Relaxed structures from a DFT study of gaseous WH2F2; name: difluorodihydridotungsten

They can include metastable forms and fragments. An ion may have rearranged or come apart. Learned potentials proposed many of the starting structures.

The neutral form of WH2F2 (2 F, 2 H and 1 W atoms, triplet), relaxed in ωB97X-D3(BJ):
5
pbc="F F F"
W -0.096 0.01 0.006
H 0.928 -1.304 -0.303
H 1.213 1.076 0.163
F -0.953 -0.21 1.648
F -1.092 0.428 -1.514

The cation of WH2F2 (2 F, 2 H and 1 W atoms, charge +1, doublet), relaxed in ωB97X-D3(BJ):
5
pbc="F F F"
W -0.162 -0.182 -0.064
H 0.958 0.129 1.129
H 0.328 1.312 -0.612
F 0.622 -1.355 -1.149
F -1.746 0.096 0.697

The anion of WH2F2 (2 F, 2 H and 1 W atoms, charge -1, quartet), relaxed in ωB97X-D3(BJ):
5
pbc="F F F"
W -0.114 0.013 0.007
H 0.998 -1.329 0.21
H 1.221 1.097 -0.342
F -1.032 -0.606 1.646
F -1.073 0.825 -1.52
